Relaxed surfaces of FeSb2Se4 (R-3m)

Miller indices refer to the conventional cell with roughly a = 3.9 Å, c = 37.9 Å. A slab's termination, or an adsorbate's site, needn't be the most stable one. Unless it was free, the lattice is the bulk crystal's, which may come from another functional.

A (0001) slab (4 Fe, 8 Sb and 16 Se atoms), relaxed in r2SCAN+rVV10:
28
Lattice="6.8853 0 0 0 7.8376 0 0 0 24.0694" pbc="T T F"
Se 3.416 1.961 7.141
Se 6.858 3.917 7.141
Se 3.416 5.88 7.141
Se 6.858 7.836 7.141
Sb 1.103 1.961 8.696
Sb 4.546 3.917 8.696
Sb 1.103 5.88 8.696
Sb 4.546 7.836 8.696
Se 5.747 1.966 10.669
Se 2.304 3.912 10.669
Se 5.747 5.885 10.669
Se 2.304 7.831 10.669
Fe 0 0.006 12.035
Fe 3.443 1.953 12.035
Fe 0 3.925 12.035
Fe 3.443 5.872 12.035
Se 1.138 1.966 13.4
Se 4.581 3.912 13.4
Se 1.138 5.885 13.4
Se 4.581 7.831 13.4
Sb 5.782 1.961 15.373
Sb 2.34 3.917 15.373
Sb 5.782 5.88 15.373
Sb 2.34 7.836 15.373
Se 3.47 1.961 16.928
Se 0.027 3.917 16.928
Se 3.47 5.88 16.928
Se 0.027 7.836 16.928

A (10-17) slab (16 Fe, 32 Sb and 64 Se atoms), relaxed in r2SCAN+rVV10 with the first 28 atoms held:
112
Lattice="7.8376 0 0 0 30.1391 0 0 0 25.9077" pbc="T T F"
Se 1.961 14.61 12.646
Se 5.88 14.61 12.646
Se 3.917 29.68 12.646
Se 7.836 29.68 12.646
Se 3.912 3.77 12.723
Se 7.831 3.77 12.723
Se 1.966 18.839 12.723
Se 5.885 18.839 12.723
Sb 1.961 1.463 12.766
Sb 5.88 1.463 12.766
Sb 3.917 16.533 12.766
Sb 7.836 16.533 12.766
Fe 1.953 5.533 12.954
Fe 5.872 5.533 12.954
Fe 0.006 20.602 12.954
Fe 3.925 20.602 12.954
Sb 1.961 9.602 13.142
Sb 5.88 9.602 13.142
Sb 3.917 24.672 13.142
Sb 7.836 24.672 13.142
Se 3.912 7.296 13.185
Se 7.831 7.296 13.185
Se 1.966 22.366 13.185
Se 5.885 22.366 13.185
Se 3.917 11.525 13.262
Se 7.836 11.525 13.262
Se 1.961 26.594 13.262
Se 5.88 26.594 13.262
Sb 1.96 6.11 6.793
Sb 3.918 21.18 6.793
Sb 5.884 5.529 7.445
Se 0.02 7.763 7.446
Se 3.91 7.787 7.408
Sb 7.832 20.598 7.445
Se 5.859 22.832 7.446
Se 1.968 22.856 7.408
Se 4.026 3.527 7.641
Se 7.767 3.573 7.575
Se 1.853 18.597 7.641
Se 5.949 18.643 7.575
Fe 1.981 4.246 8.579
Fe 3.898 19.315 8.579
Se 3.863 12.625 9.836
Se 7.8 12.654 9.81
Se 2.015 27.695 9.836
Se 5.916 27.724 9.81
Sb 1.923 14.395 9.936
Sb 5.823 14.365 9.941
Sb 0.055 29.434 9.941
Sb 3.956 29.464 9.936
Se 2.019 2.029 10.008
Se 3.86 17.099 10.008
Se 5.973 1.846 10.108
Fe 4.128 3.409 10.142
Fe 0.033 3.696 10.107
Se 5.851 5.437 10.137
Sb 0.031 7.88 10.095
Sb 3.873 7.967 10.057
Se 1.916 9.782 10.13
Se 7.743 16.915 10.108
Fe 1.75 18.479 10.142
Fe 5.846 18.766 10.107
Se 0.027 20.507 10.137
Sb 5.847 22.95 10.095
Sb 2.005 23.036 10.057
Se 3.963 24.852 10.13
Se 5.81 9.836 10.224
Se 0.068 24.905 10.224
Se 1.86 5.723 10.422
Se 4.018 20.793 10.422
Se 5.779 5.342 15.486
Se 0.1 20.411 15.486
Se 1.891 1.229 15.685
Se 3.987 16.299 15.685
Se 5.834 1.282 15.777
Sb 3.95 3.185 15.813
Se 1.933 5.628 15.771
Fe 3.952 7.369 15.801
Fe 0.209 7.656 15.766
Se 2.053 9.219 15.8
Se 0.044 16.352 15.777
Sb 1.929 18.254 15.813
Se 3.946 20.697 15.771
Fe 1.927 22.438 15.801
Fe 5.669 22.725 15.766
Se 3.825 24.289 15.8
Sb 7.791 3.098 15.852
Se 5.937 9.035 15.901
Sb 5.924 18.168 15.852
Se 7.778 24.105 15.901
Sb 0.037 11.74 15.971
Sb 3.973 11.77 15.967
Sb 1.905 26.839 15.967
Sb 5.841 26.81 15.971
Se 1.997 13.48 16.098
Se 5.934 13.51 16.072
Se 3.881 28.55 16.098
Se 7.782 28.579 16.072
Fe 5.899 6.819 17.33
Fe 7.817 21.888 17.33
Se 0.107 7.538 18.267
Se 3.848 7.492 18.333
Se 2.03 22.562 18.333
Se 5.771 22.607 18.267
Se 3.938 3.302 18.461
Se 7.829 3.278 18.5
Sb 1.965 5.537 18.463
Se 5.887 18.348 18.5
Se 1.94 18.371 18.461
Sb 3.913 20.606 18.463
Sb 5.879 4.954 19.115
Sb -0.001 20.023 19.115

A (10-14) slab (8 Fe, 16 Sb and 32 Se atoms), relaxed in r2SCAN+rVV10 with the first 22 atoms held:
56
Lattice="7.8376 0 0 3.9188 13.541 0 0 0 27.2204" pbc="T T F"
Sb 3.917 6.289 11.432
Sb 7.836 6.289 11.432
Se 5.88 8.141 11.962
Se 9.799 8.141 11.962
Se 3.917 11.287 12.023
Se 7.836 11.287 12.023
Sb 5.88 13.138 12.553
Sb 9.798 13.138 12.553
Se 3.912 1.859 13.006
Se 7.831 1.859 13.006
Fe 1.953 3.532 13.61
Fe 5.872 3.532 13.61
Se 3.912 5.204 14.214
Se 7.831 5.204 14.214
Sb 5.88 7.466 14.667
Sb 9.798 7.466 14.667
Se 3.917 9.318 15.197
Se 7.836 9.318 15.197
Se 5.88 12.464 15.258
Se 9.799 12.464 15.258
Sb 3.917 0.775 15.788
Sb 7.836 0.775 15.788
Sb 1.944 5.428 7.719
Se 7.763 2.844 7.819
Se 4.007 2.769 7.915
Sb 5.847 4.803 8.222
Se 3.894 6.871 8.763
Se 7.855 6.866 8.768
Se 5.917 9.893 8.877
Se 9.829 9.951 8.855
Fe 1.947 3.12 9.009
Sb 3.965 11.597 9.32
Sb 7.864 11.61 9.318
Se 5.971 0.504 9.888
Se 2.013 0.743 9.927
Fe 7.811 2.189 10.291
Fe 4.15 2.059 10.362
Se 5.915 3.976 10.819
Se 1.94 4.19 11.138
Se 5.859 2.873 16.082
Se 1.995 3.087 16.401
Fe 3.892 4.875 16.93
Fe 8.069 5.005 16.858
Se 5.932 6.321 17.293
Se 2.053 6.56 17.332
Sb 3.965 9.007 17.9
Sb 7.864 8.994 17.902
Fe 5.866 3.943 18.211
Se 5.916 10.712 18.343
Se 9.829 10.653 18.365
Se 3.936 0.198 18.452
Se 7.812 0.193 18.457
Sb 1.928 2.262 18.998
Se 7.926 4.295 19.306
Se 3.844 4.219 19.401
Sb 5.863 1.636 19.502

A (10-11) slab (16 Fe, 32 Sb and 64 Se atoms), relaxed in r2SCAN+rVV10 with the first 44 atoms held:
112
Lattice="7.8376 0 0 0 25.56 0 0 0 27.9909" pbc="T T F"
Se 1.966 2.105 11.575
Se 5.885 2.105 11.575
Se 3.912 14.885 11.575
Se 7.831 14.885 11.575
Sb 3.917 10.201 11.977
Sb 7.836 10.201 11.977
Sb 1.961 22.981 11.977
Sb 5.88 22.981 11.977
Sb 3.917 4.178 12.586
Sb 7.836 4.178 12.586
Sb 1.961 16.958 12.586
Sb 5.88 16.958 12.586
Se 1.966 12.275 12.988
Se 5.885 12.275 12.988
Se 3.912 25.055 12.988
Se 7.831 25.055 12.988
Se 1.961 5.836 13.568
Se 5.88 5.836 13.568
Se 3.917 18.616 13.568
Se 7.836 18.616 13.568
Fe 1.953 0.96 13.995
Fe 5.872 0.96 13.995
Fe 0.006 13.74 13.995
Fe 3.925 13.74 13.995
Se 3.917 8.864 14.423
Se 7.836 8.864 14.423
Se 1.961 21.644 14.423
Se 5.88 21.644 14.423
Se 3.912 2.425 15.003
Se 7.831 2.425 15.003
Se 1.966 15.205 15.003
Se 5.885 15.205 15.003
Sb 1.961 10.521 15.405
Sb 5.88 10.521 15.405
Sb 3.917 23.301 15.405
Sb 7.836 23.301 15.405
Sb 1.961 4.498 16.014
Sb 5.88 4.498 16.014
Sb 3.917 17.278 16.014
Sb 7.836 17.278 16.014
Se 3.912 12.595 16.415
Se 7.831 12.595 16.415
Se 1.966 25.375 16.415
Se 5.885 25.375 16.415
Se 3.877 7.983 7.6
Se 7.815 8.003 7.601
Se 2.001 20.763 7.6
Se 5.901 20.783 7.601
Se 7.675 1.756 8.184
Se 6.041 14.536 8.184
Se 4.042 1.66 8.265
Se 1.836 14.44 8.265
Sb 1.928 9.535 8.436
Sb 5.842 9.51 8.448
Sb 0.036 22.29 8.448
Sb 3.95 22.315 8.436
Sb 1.935 4.41 8.781
Sb 3.944 17.19 8.781
Sb 5.833 3.514 9.182
Sb 0.045 16.294 9.182
Fe 1.918 1.788 9.256
Fe 3.96 14.568 9.256
Se 7.756 11.79 9.691
Se 3.897 11.91 9.677
Se 5.96 24.57 9.691
Se 1.981 24.69 9.677
Se 7.825 5.44 10.194
Se 3.893 5.45 10.192
Se 1.986 18.23 10.192
Se 5.891 18.22 10.194
Fe 0.022 0.527 10.431
Fe 5.856 13.307 10.431
Fe 4.058 0.381 10.494
Fe 1.82 13.161 10.494
Se 1.959 8.541 10.949
Se 3.919 21.321 10.949
Se 5.865 8.525 10.965
Se 0.014 21.305 10.965
Se 0 6.159 17.042
Se 3.933 6.175 17.026
Se 5.878 18.939 17.042
Se 1.946 18.955 17.026
Fe 0.14 1.539 17.497
Fe 5.739 14.319 17.497
Fe 3.94 1.393 17.559
Fe 1.938 14.173 17.559
Se 5.905 9.25 17.799
Se 1.972 9.26 17.797
Se 3.906 22.04 17.797
Se 7.811 22.03 17.799
Se 5.9 2.79 18.314
Se 2.041 2.909 18.3
Se 7.816 15.57 18.314
Se 3.837 15.689 18.3
Fe 5.837 0.132 18.735
Fe 0.041 12.912 18.735
Sb 3.964 11.185 18.809
Sb 1.914 23.965 18.809
Sb 0.025 10.29 19.209
Sb 5.853 23.07 19.209
Sb 3.955 5.19 19.543
Sb 1.923 17.97 19.543
Sb 0.032 5.165 19.555
Sb 5.846 17.945 19.555
Se 0.123 0.26 19.726
Se 5.755 13.04 19.726
Se 3.756 0.164 19.807
Se 2.123 12.944 19.807
Se 1.982 6.697 20.39
Se 5.92 6.717 20.392
Se 3.896 19.477 20.39
Se 7.796 19.497 20.392
